Relaxed structures from a DFT study of these cases:
- an O vacancy with added 2 F near the interface of amorphous HfO2 on amorphous InGaZn4O7
- an O vacancy near the interface of amorphous HfO2 on amorphous InGaZn4O7

They can include metastable forms and reference structures, such as a clean host or a free molecule. Learned potentials proposed many of the starting structures, and made any amorphous part.

A periodic cell (F2Ga11Hf40In11O156Zn44), relaxed in r2SCAN:
264
Lattice="11 0 0 0 11 0 0 0 26.5684" pbc="T T T"
O 4.468 8.689 0.105
O 0.002 6.788 0.48
O 3.135 6.422 0.575
F 9.797 9.12 0.766
In 1.529 2.411 0.857
O 6.876 9.13 0.927
Zn 7.318 7.249 1.078
O 6.279 5.611 1.26
Zn 2.998 8.252 1.418
Zn 5.651 2.044 1.503
O 1.579 4.447 1.473
O 5.26 0.115 1.58
O 1.89 9.786 1.572
In 7.748 10.901 1.698
Zn 9.936 6.259 1.932
Zn 4.44 5.73 1.966
O 10.914 2.198 2.106
Zn 0.128 9.605 2.176
Zn 3.351 10.997 2.168
O 7.614 1.945 2.319
F 9.675 0.012 2.51
O 2.659 1.779 2.527
O 5.15 3.615 2.528
Zn 5.61 9.133 2.48
O 8.994 4.457 2.62
Zn 6.926 4.435 2.677
Ga 9.284 2.604 2.762
O 8.437 7.179 2.79
O 4.391 7.726 2.793
Zn 1.492 5.073 3.263
O 7.068 10.009 3.598
Zn 0.914 1.892 3.72
O 3.398 5.464 3.698
O 0.069 6.302 3.732
In 3.664 3.201 3.836
O 10.402 9.139 3.963
O 3.982 10.447 4.002
Zn 8.322 8.65 4.263
Zn 5.732 0.172 4.431
In 8.906 5.723 4.378
O 9.812 1.996 4.526
Ga 3.732 7.133 4.468
Zn 10.015 0.026 4.644
O 1.707 3.491 4.563
O 7.007 4.835 4.642
O 2.2 8.283 4.55
Ga 0.422 7.81 4.768
O 5.014 2.02 4.998
O 1.237 0.316 5.053
Ga 2.672 10.002 5.159
Zn 6.327 3.321 5.526
O 8.203 7.267 5.702
O 5.016 7.388 5.736
Zn 0.935 4.648 6.011
O 9.939 4.942 6.023
O 8.891 10.453 6.096
Zn 9.491 3.029 6.185
Zn 6.446 6.133 6.179
O 5.975 10.838 6.41
O 2.187 6.009 6.481
Ga 1.154 1.337 6.626
O 0.027 7.902 6.561
Zn 4.636 1.284 6.774
O 7.69 2.418 6.794
Zn 5.31 8.986 6.787
O 5.288 4.477 6.894
O 3.274 9.545 6.866
Ga 7.653 0.493 6.956
O 0.37 2.94 6.984
Zn 10.167 9.56 7.313
O 2.82 1.162 7.399
In 9.405 6.614 7.406
Zn 3.636 5.252 7.496
O 0.158 0.225 7.721
Zn 1.865 7.54 7.667
O 7.549 5.55 7.973
In 6.534 3.645 8.45
O 6.316 8.337 8.369
O 5.202 1.999 8.506
Ga 2.623 10.443 8.454
O 9.383 8.412 8.747
O 7.689 0.254 8.762
Zn 0.608 3.885 8.756
O 10.661 5.582 8.771
O 2.567 4.114 8.938
O 3.505 6.869 8.894
O 1.471 9.028 8.868
Zn 3.287 2.33 9.214
Ga 0.22 0.916 9.44
Zn 4.6 8.357 9.485
Zn 5.724 0.538 9.639
In 6.685 6.454 9.646
O 4.172 10.249 9.583
O 2.021 0.752 9.833
O 10.633 2.577 9.824
In 7.68 9.338 9.815
O 5.337 4.858 10.052
In 10.935 8.941 10.321
Zn 8.271 1.339 10.436
O 7.36 3.099 10.411
O 10.091 10.874 10.396
In 3.286 5.483 10.472
Ga 10.263 5.913 10.506
O 8.404 6.108 10.888
O 6.03 7.999 10.886
O 4.067 2.073 11.041
O 0.516 7.111 11.103
O 6.888 10.984 11.105
Zn 5.574 3.314 11.383
O 8.925 8.858 11.501
In 3.316 10.972 11.529
Zn 8.4 4.249 11.639
O 10.402 4.533 11.736
Zn 10.752 2.607 11.785
O 1.576 9.779 11.921
O 2.27 4.578 12.085
O 3.708 6.869 12.124
Zn 2.061 7.942 12.179
O 9.07 1.582 12.311
Zn 9.4 10.612 12.264
Zn 2.739 2.653 12.398
Zn 8.289 7.384 12.556
Ga 5.15 7.945 12.617
O 4.704 9.739 12.586
O 1.016 1.801 12.964
Zn 6.375 10.775 12.957
Zn 0.569 5.435 13.071
O 5.137 4.002 13.164
O 6.548 7.016 13.428
O 3.709 0.936 13.462
O 8.168 4.089 13.559
Zn 3.481 5.121 13.604
Zn 1.045 10.848 13.687
O 6.536 1.612 13.788
O 1.396 7.102 13.785
Ga 8.271 2.26 13.89
O 9.556 6.651 13.861
O 10.214 9.954 13.885
Zn 6.47 5.075 13.983
Zn 10.75 8.102 14.337
O 7.185 9.585 14.281
O 2.947 3.204 14.386
O 10.936 4.249 14.617
Zn 4.077 10.265 14.603
Hf 4.801 2.236 14.678
O 4.533 8.209 14.711
O 2.19 9.709 14.867
Hf 1.133 2.674 14.977
O 9.343 1.52 15.192
Hf 9.277 5.232 15.309
O 3.127 5.751 15.426
Hf 2.595 7.705 15.419
Hf 8.764 10.307 15.391
Hf 6.53 7.84 15.535
O 0.995 0.838 15.599
O 7.271 5.882 15.603
O 4.764 0.69 16.023
O 5.113 3.769 16.031
O 8.484 8.33 16.115
O 8.197 3.734 16.213
O 0.666 7.931 16.157
O 7.543 0.466 16.532
O 10.267 9.976 16.648
O 1.849 3.292 16.791
Hf 1.329 10.261 16.861
O 5.407 6.591 17.007
O 5.891 9.116 17.009
Hf 3.396 4.624 17.105
O 9.812 6.001 17.074
Hf 8.743 2.059 17.238
O 2.927 8.784 17.171
Hf 6.626 4.728 17.369
Hf 10.137 7.991 17.481
Hf 5.857 0.082 17.659
O 10.271 3.498 18.047
O 1.97 0.673 18.087
Hf 4.49 7.943 18.182
O 10.187 1.017 18.29
O 7.275 2.901 18.344
O 2.985 6.24 18.28
Hf 0.934 2.287 18.501
O 4.91 4.298 18.479
O 7.718 5.846 18.73
O 0.399 9.34 18.651
O 8.781 8.679 18.908
O 7.528 0.332 18.996
O 4.735 9.901 18.97
Hf 9.614 5.115 19.149
O 5.113 1.507 19.192
O 2.342 3.809 19.175
O 0.233 6.742 19.197
Hf 9.376 10.615 19.578
O 5.655 7.423 19.812
Hf 1.85 5.686 20.03
Hf 4.215 3.244 20.056
Hf 7.247 2.022 20.329
Hf 7.689 7.661 20.25
O 8.693 3.655 20.385
Hf 1.135 8.858 20.401
O 0.669 1.999 20.505
Hf 4.402 0.009 20.565
O 2.777 7.585 20.573
O 10.993 4.668 20.715
O 2.441 10.36 20.653
O 9.017 1.145 20.847
O 9.018 6.406 20.914
O 5.92 3.457 21.076
O 10.896 10.379 21.051
O 3.383 1.712 21.196
O 3.569 4.977 21.164
O 8.366 9.524 21.278
O 6.204 0.549 21.441
Hf 10.066 2.762 21.551
Hf 4.707 7.388 21.647
O 4.798 9.453 21.838
Hf 1.626 0.795 21.905
O 0.023 7.995 22.014
O 6.755 7.946 22.134
O 1.459 5.947 22.264
Hf 10.265 5.907 22.431
O 7.834 2.547 22.644
O 5.691 5.893 22.645
Hf 6.691 10.001 22.635
O 1.682 3.146 22.882
Hf 9.973 9.887 22.885
O 10.846 1.148 22.972
Hf 6.527 4.09 22.951
Hf 2.911 4.583 23.068
O 1.529 9.778 23.067
O 10.296 3.976 23.178
O 8.258 5.496 23.409
O 3.629 7.524 23.356
Hf 1.595 7.727 23.45
O 8.314 10.887 23.549
O 4.606 3.468 23.592
O 2.443 0.97 23.833
O 8.908 8.235 23.754
Hf 7.153 7.1 24.076
O 5.695 0.682 24.306
O 0.02 6.679 24.367
Hf 0.492 2.476 24.533
O 6.141 8.967 24.484
Hf 7.759 1.534 24.597
O 2.561 5.744 24.715
O 10.75 9.67 24.813
Hf 4.05 1.925 24.88
O 7.154 3.593 24.94
Zn 9.114 4.187 24.86
O 9.516 2.149 25.088
Hf 1.793 10.466 25.099
O 5.657 6.189 25.232
O 2.113 8.411 25.328
Hf 3.985 7.241 25.419
O 2.352 3.103 25.555
Hf 9.954 7.961 25.578
O 10.933 4.14 25.727
O 3.647 0.107 25.905
O 8.232 6.992 25.911
O 0.831 0.981 25.998
Hf 5.602 10.274 26.031
Zn 5.959 4.482 26.233
O 7.319 0.478 26.307
Hf 1.315 5.435 26.332
O 5.021 2.759 26.402

A periodic cell (F2Ga11Hf40In11O156Zn44), relaxed in r2SCAN:
264
Lattice="11 0 0 0 11 0 0 0 26.5684" pbc="T T T"
O 4.438 8.659 0.126
F 9.682 9.533 0.522
O 2.996 6.518 0.637
O 10.95 7.188 0.584
In 1.536 2.632 0.837
O 6.844 9.032 0.913
Zn 7.384 7.149 1.104
Zn 0.166 10.985 1.145
O 6.204 5.599 1.285
Zn 2.865 8.405 1.388
O 1.838 10.004 1.405
O 5.208 0.042 1.52
Zn 5.747 1.937 1.467
O 1.38 4.592 1.474
In 7.783 10.715 1.684
O 10.89 1.904 1.948
Zn 4.412 5.921 1.955
Zn 3.323 0.082 2.132
O 7.631 1.7 2.311
Zn 10.281 7.745 2.318
O 2.616 1.874 2.489
O 5.211 3.459 2.512
Zn 5.552 9.127 2.458
F 9.681 10.839 2.572
O 8.862 4.214 2.683
Zn 6.889 4.377 2.683
Ga 9.259 2.439 2.752
O 8.446 7.282 2.784
O 4.255 7.805 2.795
Zn 1.49 5.156 3.269
O 6.993 9.954 3.611
Zn 0.918 1.901 3.699
O 3.438 5.468 3.67
O 0.112 6.402 3.746
In 3.687 3.229 3.813
O 10.317 8.964 4.03
O 3.942 10.544 3.97
In 8.974 5.711 4.177
Zn 5.722 0.205 4.405
Zn 8.239 8.69 4.44
O 9.931 1.897 4.474
O 1.695 3.526 4.497
Ga 3.713 7.14 4.495
O 7.01 4.887 4.624
O 2.211 8.305 4.618
Zn 10.133 10.877 4.612
Ga 0.459 7.811 4.905
O 5.012 2.049 5.013
O 1.234 0.295 5.055
Ga 2.697 10.03 5.162
Zn 6.344 3.354 5.492
O 8.223 7.196 5.694
O 5.036 7.404 5.714
O 9.955 4.931 5.912
Zn 0.942 4.642 5.981
Zn 9.511 3.021 6.079
Zn 6.479 6.139 6.122
O 8.892 10.412 6.058
O 5.986 10.847 6.388
O 2.201 6.007 6.458
Ga 1.141 1.319 6.625
O 7.722 2.41 6.729
O 0.055 7.884 6.68
Zn 4.635 1.287 6.765
Zn 5.325 8.997 6.777
Ga 7.672 0.493 6.917
O 5.305 4.49 6.888
O 3.32 9.591 6.867
O 0.372 2.935 6.953
Zn 10.129 9.548 7.341
O 2.812 1.178 7.4
In 9.406 6.549 7.362
Zn 3.648 5.245 7.485
O 0.144 0.211 7.722
Zn 1.859 7.502 7.729
O 7.576 5.519 7.992
In 6.548 3.642 8.43
O 6.317 8.335 8.362
O 5.213 2.002 8.497
Ga 2.643 10.448 8.454
O 7.705 0.255 8.732
Zn 0.613 3.866 8.73
O 10.669 5.563 8.754
O 9.368 8.389 8.763
O 2.57 4.116 8.931
O 3.501 6.864 8.891
O 1.508 9.033 8.903
Zn 3.295 2.334 9.207
Ga 0.229 0.907 9.438
Zn 4.603 8.355 9.472
Zn 5.744 0.532 9.609
In 6.697 6.452 9.633
O 4.189 10.253 9.588
O 2.029 0.753 9.833
O 10.64 2.57 9.815
In 7.685 9.335 9.808
O 5.339 4.862 10.05
In 10.931 8.934 10.314
Zn 8.283 1.343 10.409
O 7.364 3.099 10.405
O 10.093 10.869 10.391
In 3.291 5.476 10.473
Ga 10.263 5.907 10.487
O 8.409 6.109 10.89
O 6.032 7.994 10.876
O 4.065 2.085 11.039
O 0.518 7.104 11.092
O 6.901 10.986 11.086
Zn 5.577 3.32 11.375
O 8.924 8.859 11.508
In 3.322 10.976 11.523
Zn 8.401 4.251 11.638
O 10.404 4.535 11.731
Zn 10.759 2.612 11.775
O 1.58 9.788 11.935
O 2.271 4.584 12.094
O 3.705 6.872 12.12
Zn 2.06 7.946 12.173
O 9.073 1.589 12.297
Zn 9.398 10.619 12.251
Zn 2.741 2.658 12.399
Zn 8.29 7.379 12.555
Ga 5.152 7.944 12.599
O 4.705 9.739 12.586
Zn 6.375 10.778 12.936
O 1.015 1.819 12.971
Zn 0.561 5.444 13.068
O 5.14 4.004 13.166
O 6.541 7.016 13.428
O 3.711 0.942 13.458
O 8.174 4.099 13.565
Zn 3.483 5.127 13.611
Zn 1.046 10.86 13.684
O 6.537 1.612 13.777
O 1.389 7.114 13.784
Ga 8.27 2.268 13.87
O 9.55 6.659 13.877
O 10.209 9.969 13.878
Zn 6.476 5.076 13.986
Zn 10.745 8.12 14.323
O 7.166 9.585 14.273
O 2.952 3.209 14.398
O 10.935 4.268 14.634
Zn 4.076 10.267 14.598
Hf 4.804 2.238 14.674
O 4.519 8.209 14.718
O 2.187 9.725 14.882
Hf 1.136 2.691 14.982
O 9.326 1.528 15.184
Hf 9.284 5.254 15.339
O 3.118 5.758 15.435
Hf 2.58 7.715 15.423
Hf 8.743 10.326 15.365
Hf 6.512 7.841 15.528
O 0.983 0.855 15.595
O 7.271 5.889 15.613
O 4.759 0.692 16.018
O 5.116 3.769 16.036
O 8.472 8.344 16.107
O 8.207 3.754 16.233
O 0.647 7.953 16.156
O 7.527 0.475 16.52
O 10.242 10.005 16.626
O 1.842 3.311 16.807
Hf 1.311 10.28 16.859
O 5.391 6.576 17.013
O 5.877 9.111 16.999
Hf 3.4 4.627 17.11
O 9.825 6.025 17.117
Hf 8.735 2.06 17.228
O 2.902 8.776 17.192
Hf 6.614 4.719 17.378
Hf 10.099 8.033 17.459
Hf 5.849 0.077 17.653
O 1.958 0.694 18.075
O 10.265 3.516 18.065
Hf 4.475 7.929 18.187
O 10.178 1.036 18.287
O 7.26 2.88 18.339
O 2.981 6.224 18.299
Hf 0.926 2.303 18.511
O 4.899 4.274 18.498
O 0.326 9.396 18.645
O 7.702 5.822 18.744
O 8.748 8.671 18.905
O 7.527 0.315 18.98
O 4.749 9.88 18.966
O 5.096 1.495 19.198
O 2.335 3.798 19.218
Hf 9.587 5.109 19.177
O 0.3 6.842 19.308
Hf 9.382 10.606 19.552
O 5.648 7.415 19.818
Hf 4.204 3.232 20.088
Hf 1.867 5.677 20.068
Hf 7.234 1.994 20.313
Hf 7.672 7.676 20.276
O 8.673 3.642 20.383
Hf 1.092 8.776 20.36
O 0.657 1.995 20.517
O 2.409 10.319 20.548
Hf 4.369 10.974 20.55
O 2.786 7.581 20.579
O 10.972 4.676 20.733
O 9.009 1.12 20.841
O 9.009 6.41 20.928
O 10.905 10.351 21.048
O 5.92 3.42 21.098
O 3.357 1.669 21.204
O 3.596 5.016 21.183
O 8.363 9.522 21.27
O 6.184 0.522 21.416
Hf 10.041 2.74 21.566
Hf 4.701 7.379 21.651
Hf 1.607 0.713 21.851
O 4.729 9.447 21.878
O 6.72 7.988 22.14
O 10.988 8.006 22.058
O 1.434 5.969 22.303
Hf 10.257 5.896 22.446
O 5.765 5.886 22.624
O 7.876 2.532 22.659
Hf 6.613 10.041 22.695
Hf 9.888 9.882 22.815
O 10.856 1.16 22.944
O 1.759 3.278 22.953
Hf 6.569 4.07 22.959
O 1.737 9.744 23.013
Hf 2.978 4.702 23.138
O 10.327 3.951 23.198
O 8.299 5.489 23.426
O 3.592 7.314 23.355
Hf 1.567 7.75 23.461
O 4.647 3.493 23.606
O 8.296 10.889 23.555
O 8.847 8.256 23.736
O 2.349 1.022 23.813
Hf 7.115 7.071 24.061
O 5.747 0.608 24.225
Hf 0.567 2.484 24.488
O 10.992 6.706 24.476
O 6.076 8.901 24.493
Hf 7.791 1.527 24.643
O 10.827 9.632 24.663
Hf 4.08 1.902 24.824
Zn 9.173 4.165 24.897
O 2.495 5.701 24.859
O 7.204 3.59 24.959
Hf 1.854 10.447 25.041
O 9.571 2.131 25.104
O 5.614 6.125 25.223
O 2.158 8.413 25.306
Hf 3.95 7.195 25.461
O 2.426 2.935 25.569
Hf 9.861 8.061 25.558
O 0.037 4.146 25.747
O 3.692 0.05 25.765
O 8.194 7 25.885
Hf 5.6 10.218 26.03
O 0.814 0.901 26.054
O 7.328 0.411 26.297
O 5.105 2.653 26.346
Zn 5.949 4.436 26.252
Hf 1.121 5.713 26.399

A periodic cell (F2Ga11Hf40In11O156Zn44), relaxed in HSE06:
264
Lattice="11 0 0 0 11 0 0 0 26.5684" pbc="T T T"
O 4.449 8.663 0.112
F 9.697 9.54 0.473
O 2.994 6.533 0.624
O 10.952 7.183 0.572
In 1.535 2.637 0.84
O 6.856 9.039 0.911
Zn 7.388 7.147 1.089
Zn 0.18 10.983 1.127
O 6.198 5.601 1.282
Zn 5.758 1.94 1.449
Zn 2.868 8.422 1.357
O 1.842 10.012 1.446
O 5.204 0.045 1.507
O 1.389 4.595 1.46
In 7.779 10.724 1.676
O 10.901 1.903 1.943
Zn 4.41 5.953 1.947
Zn 3.323 0.099 2.152
O 7.652 1.7 2.286
Zn 10.29 7.706 2.321
Zn 5.553 9.151 2.441
O 2.619 1.893 2.485
O 5.224 3.441 2.522
F 9.682 10.823 2.545
Ga 9.269 2.442 2.738
O 8.863 4.211 2.695
Zn 6.885 4.388 2.687
O 8.454 7.257 2.781
O 4.253 7.83 2.784
Zn 1.505 5.165 3.254
O 6.998 9.959 3.603
Zn 0.925 1.912 3.703
O 3.451 5.487 3.667
In 3.695 3.236 3.802
O 0.121 6.402 3.756
O 10.313 8.961 4.035
O 3.941 10.55 3.984
In 8.973 5.698 4.185
Zn 5.72 0.198 4.424
Zn 8.241 8.661 4.399
O 9.938 1.9 4.457
O 1.713 3.541 4.482
Ga 3.727 7.166 4.475
O 7.012 4.883 4.627
Zn 10.123 10.88 4.601
O 2.214 8.306 4.651
Ga 0.456 7.815 4.911
O 4.997 2.07 5.024
O 1.242 0.304 5.067
Ga 2.697 10.036 5.172
Zn 6.339 3.362 5.518
O 8.227 7.185 5.691
O 5.041 7.424 5.699
O 9.949 4.926 5.91
Zn 0.939 4.628 5.973
Zn 9.516 3.011 6.074
Zn 6.472 6.145 6.108
O 8.906 10.453 6.073
O 5.995 10.862 6.395
O 2.182 5.981 6.502
Ga 1.147 1.31 6.642
O 7.726 2.416 6.74
O 0.038 7.875 6.68
Zn 4.631 1.297 6.773
Zn 5.323 9.004 6.792
Ga 7.673 0.507 6.931
O 5.317 4.511 6.913
O 3.333 9.623 6.873
O 0.375 2.924 6.952
Zn 10.118 9.548 7.334
O 2.813 1.183 7.418
In 9.402 6.538 7.358
Zn 3.644 5.241 7.517
O 0.17 0.195 7.739
Zn 1.834 7.471 7.756
O 7.585 5.522 8.022
In 6.547 3.657 8.445
O 6.309 8.337 8.383
O 5.225 2.015 8.504
Ga 2.641 10.442 8.468
O 7.703 0.248 8.739
Zn 0.614 3.869 8.735
O 10.66 5.567 8.76
O 9.354 8.391 8.759
O 3.495 6.856 8.921
O 1.508 9.022 8.91
O 2.573 4.113 8.966
Zn 3.299 2.326 9.219
Ga 0.245 0.896 9.449
Zn 4.6 8.348 9.498
Zn 5.738 0.523 9.6
In 6.705 6.452 9.647
O 4.185 10.248 9.602
O 2.039 0.742 9.843
O 10.664 2.557 9.82
In 7.677 9.335 9.81
O 5.348 4.871 10.063
In 10.907 8.925 10.283
Zn 8.266 1.343 10.42
O 7.361 3.105 10.408
O 10.114 10.857 10.397
In 3.308 5.473 10.493
Ga 10.255 5.912 10.49
O 8.408 6.107 10.898
O 6.04 7.982 10.886
O 4.066 2.075 11.05
O 0.489 7.126 11.093
O 6.899 10.981 11.082
Zn 5.571 3.315 11.382
O 8.912 8.859 11.494
In 3.33 10.973 11.535
Zn 8.411 4.251 11.64
O 10.412 4.54 11.724
Zn 10.758 2.612 11.777
O 1.602 9.808 11.957
O 2.287 4.595 12.108
O 3.699 6.897 12.104
Zn 2.043 7.954 12.17
Zn 9.41 10.607 12.244
O 9.073 1.588 12.296
Zn 2.748 2.664 12.412
Zn 8.289 7.382 12.559
Ga 5.148 7.946 12.603
O 4.709 9.739 12.594
Zn 6.369 10.783 12.934
O 1.02 1.836 12.979
Zn 0.553 5.446 13.081
O 5.143 4.008 13.176
O 6.534 7.024 13.438
O 3.725 0.944 13.463
O 8.177 4.096 13.568
Zn 3.483 5.117 13.633
Zn 1.049 10.86 13.692
O 6.54 1.616 13.778
O 1.388 7.122 13.789
Ga 8.268 2.268 13.864
O 9.549 6.658 13.888
O 10.202 9.972 13.88
Zn 6.488 5.08 13.99
Zn 10.743 8.122 14.332
O 7.171 9.594 14.278
O 2.958 3.201 14.415
O 10.931 4.269 14.645
Zn 4.073 10.269 14.611
Hf 4.809 2.239 14.678
O 4.513 8.207 14.726
O 2.188 9.73 14.906
Hf 1.135 2.692 14.984
O 9.307 1.533 15.185
Hf 9.284 5.26 15.356
O 3.109 5.763 15.447
Hf 2.575 7.719 15.43
Hf 8.741 10.335 15.37
Hf 6.511 7.848 15.529
O 0.972 0.86 15.594
O 7.276 5.897 15.62
O 4.77 0.7 16.023
O 5.116 3.776 16.04
O 8.475 8.352 16.106
O 8.203 3.767 16.243
O 0.644 7.962 16.162
O 7.532 0.478 16.533
O 10.241 10.011 16.622
O 1.832 3.315 16.807
Hf 1.305 10.285 16.862
O 5.401 6.583 17.016
O 5.875 9.115 16.997
Hf 3.395 4.621 17.115
O 9.829 6.037 17.136
Hf 8.734 2.07 17.229
O 2.899 8.771 17.201
Hf 6.607 4.723 17.379
Hf 10.091 8.05 17.456
Hf 5.855 0.08 17.657
O 1.949 0.705 18.067
O 10.261 3.516 18.057
Hf 4.481 7.935 18.184
O 10.169 1.045 18.289
O 7.258 2.88 18.339
O 2.991 6.221 18.298
Hf 0.922 2.31 18.509
O 4.896 4.268 18.495
O 0.311 9.412 18.643
O 7.696 5.821 18.753
O 8.747 8.674 18.906
O 7.526 0.314 18.986
O 4.758 9.882 18.963
O 5.099 1.491 19.201
O 2.342 3.799 19.204
Hf 9.568 5.093 19.184
O 0.344 6.883 19.341
Hf 9.384 10.609 19.55
O 5.654 7.425 19.819
Hf 4.204 3.23 20.086
Hf 1.885 5.687 20.061
Hf 7.231 1.987 20.313
Hf 7.676 7.675 20.273
Hf 1.093 8.766 20.346
O 8.676 3.632 20.378
O 0.657 1.999 20.516
O 2.414 10.317 20.534
Hf 4.37 10.973 20.545
O 2.801 7.584 20.575
O 10.974 4.681 20.717
O 9.009 1.116 20.842
O 9.022 6.411 20.912
O 10.909 10.345 21.042
O 5.92 3.416 21.093
O 3.354 1.664 21.19
O 3.596 5.008 21.172
O 8.367 9.519 21.266
O 6.18 0.52 21.414
Hf 10.041 2.728 21.565
Hf 4.707 7.395 21.648
Hf 1.608 0.703 21.835
O 4.736 9.451 21.879
O 6.725 7.992 22.135
O 10.992 8.013 22.057
O 1.438 5.981 22.293
Hf 10.274 5.891 22.425
O 5.764 5.892 22.621
O 7.873 2.532 22.651
Hf 6.615 10.045 22.695
Hf 9.881 9.874 22.8
O 10.869 1.167 22.933
Hf 6.574 4.076 22.946
O 1.774 3.309 22.982
O 1.765 9.749 22.994
Hf 2.995 4.728 23.133
O 10.331 3.954 23.18
O 3.585 7.298 23.344
O 8.3 5.495 23.406
Hf 1.562 7.761 23.456
O 4.651 3.504 23.604
O 8.301 10.888 23.553
O 8.845 8.263 23.735
O 2.355 1.034 23.792
Hf 7.121 7.072 24.052
O 5.759 0.611 24.221
Hf 0.58 2.487 24.483
O 0.001 6.703 24.466
O 6.081 8.905 24.482
Hf 7.794 1.529 24.633
O 10.859 9.598 24.622
Hf 4.081 1.911 24.818
O 7.21 3.593 24.94
Zn 9.18 4.161 24.876
O 2.506 5.703 24.862
Hf 1.867 10.457 25.007
O 9.574 2.139 25.086
O 5.617 6.138 25.215
O 2.178 8.427 25.289
Hf 3.951 7.203 25.449
Hf 9.867 8.057 25.544
O 2.431 2.916 25.587
O 3.701 0.051 25.735
O 0.047 4.144 25.737
O 8.204 6.993 25.873
O 0.819 0.891 26.032
Hf 5.608 10.224 26.021
Zn 5.953 4.444 26.234
O 7.33 0.416 26.291
O 5.115 2.658 26.331
Hf 1.125 5.71 26.386
